Relaxed crystal structures

Y2AgNiO5 (Pbcm), relaxed in r2SCAN+U:
{"group": "Pbcm", "cell": {"a": 3.479, "b": 6.054, "c": 24.766}, "sites": [["Ag", "4c", 0.2487, 0.25, 0], ["Y", "8e", 0.253, 0.5832, 0.1257], ["Ni", "4d", 0.2284, 0.9204, 0.25], ["O", "4d", 0.2859, 0.2445, 0.25], ["O", "8e", 0.242, 0.5841, 0.6688], ["O", "8e", 0.2482, 0.2498, 0.5831]]}

Y2AgNiO5 (Immm), relaxed in r2SCAN+U:
{"group": "Immm", "cell": {"a": 3.901, "b": 5.69, "c": 11.01}, "sites": [["Ni", "2a", 0, 0, 0], ["Ag", "2d", 0, 0.5, 0], ["Y", "4j", 0.5, 0, 0.1975], ["O", "8l", 0, 0.2369, 0.1488], ["O", "2b", 0.5, 0, 0]]}

Y2AgNiO5 (C2/m), relaxed in r2SCAN+U:
{"group": "C2/m", "cell": {"a": 6.143, "b": 3.605, "c": 11.998, "beta": 105.1}, "sites": [["Ni", "2a", 0, 0, 0], ["O", "2b", 0, 0.5, 0], ["Ag", "2c", 0, 0, 0.5], ["Y", "4i", 0.5358, 0, 0.2349], ["O", "4i", 0.1569, 0, 0.1528], ["O", "4i", 0.912, 0, 0.3227]]}

Y2AgNiO5 (P3), relaxed in r2SCAN+U:
{"group": "P3", "cell": {"a": 5.841, "c": 32.674}, "sites": [["Ag", "1a", 0, 0, 0.002], ["Ag", "3d", 0.5359, -0.0039, -0.0402], ["Y", "1b", "1/3", "2/3", 0.065], ["Y", "1c", "2/3", "1/3", 0.0497], ["Y", "1a", 0, 0, 0.1223], ["Y", "1c", "2/3", "1/3", 0.1468], ["Y", "1a", 0, 0, 0.2222], ["Y", "1b", "1/3", "2/3", 0.1979], ["Y", "1b", "1/3", "2/3", 0.2978], ["Y", "1c", "2/3", "1/3", 0.2745], ["Y", "1a", 0, 0, 0.3507], ["Y", "1c", "2/3", "1/3", 0.374], ["Y", "1a", 0, 0, 0.4502], ["Y", "1b", "1/3", "2/3", 0.4272], ["Y", "1c", "2/3", "1/3", 0.503], ["Y", "1b", "1/3", "2/3", 0.527], ["Y", "1a", 0, 0, 0.5755], ["Y", "1c", "2/3", "1/3", 0.6032], ["O", "3d", 0.0241, 0.6395, 0.0207], ["O", "3d", 0.9667, 0.3397, 0.0985], ["O", "3d", 0.7098, 0.0034, 0.1745], ["O", "3d", 0.6251, 0.6665, 0.2502], ["O", "3d", 0.3742, 0.3334, 0.3263], ["O", "3d", 0.2931, 0.0005, 0.4026], ["O", "3d", 0.0415, 0.6689, 0.479], ["O", "3d", 0.9606, 0.3359, 0.5547], ["O", "1a", 0, 0, 0.6388], ["O", "3d", 0.513, 0.0217, 0.6494], ["Ni", "1b", "1/3", "2/3", 0.6781], ["Ni", "3d", 0.8338, 0.6679, 0.6802], ["O", "1c", "2/3", "1/3", 0.7148], ["O", "3d", 0.1562, 0.314, 0.7085], ["Ag", "1c", "2/3", "1/3", 0.7764], ["Ag", "3d", 0.1702, 0.3308, 0.7724], ["O", "1c", "2/3", "1/3", 0.8392], ["O", "3d", 0.1822, 0.337, 0.8359], ["Ni", "1b", "1/3", "2/3", 0.8666], ["Ni", "3d", 0.8358, 0.6704, 0.8674], ["O", "1a", 0, 0, 0.8957], ["O", "3d", 0.4831, -0.0045, 0.8976]]}

Y2O3 (R-3c), no spin, relaxed in r2SCAN+U:
{"group": "R-3c", "cell": {"a": 5.784, "c": 15.078}, "sites": [["Y", "12c", 0, 0, 0.3583], ["O", "18e", 0.2927, 0, 0.25]]}

Y2AgNiO5 (Pna21), relaxed in r2SCAN+U:
{"group": "Pna2_1", "cell": {"a": 11.104, "b": 3.47, "c": 12.78}, "sites": [["Y", "4a", 0.2129, 0.2362, 0], ["Y", "4a", 0.0381, 0.2396, 0.3336], ["Ag", "4a", 0.9926, 0.6549, 0.1175], ["Ni", "4a", 0.2486, 0.7481, 0.2189], ["O", "4a", 0.1655, 0.7446, 0.3622], ["O", "4a", 0.3135, 0.7367, 0.0695], ["O", "4a", 0.1459, 0.2721, 0.177], ["O", "4a", 0.4204, 0.7631, 0.2723], ["O", "4a", 0.4167, 0.2346, 0.4713]]}

AgO (P21/c), relaxed in r2SCAN+U:
{"group": "P2_1/c", "cell": {"a": 5.795, "b": 3.53, "c": 5.535, "beta": 107.09}, "sites": [["Ag", "2a", 0, 0, 0], ["Ag", "2d", 0.5, 0, 0.5], ["O", "4e", 0.2932, 0.3314, 0.2199]]}

Y2AgNiO5 (P21/c), relaxed in r2SCAN+U:
{"group": "P2_1/c", "cell": {"a": 12.062, "b": 7.033, "c": 6.055, "beta": 99.78}, "sites": [["Ag", "4e", 0.0064, 0.1253, 0.24], ["Y", "4e", 0.2436, 0.6276, 0.0046], ["Y", "4e", 0.2766, 0.1267, 0.0184], ["Ni", "4e", 0.4988, 0.6221, 0.7206], ["O", "4e", 0.1665, 0.6148, 0.319], ["O", "4e", 0.1793, 0.1332, 0.3093], ["O", "4e", 0.344, 0.6396, 0.7098], ["O", "4e", 0.3473, 0.0977, 0.6974], ["O", "4e", 0.4772, 0.1408, 0.1182]]}
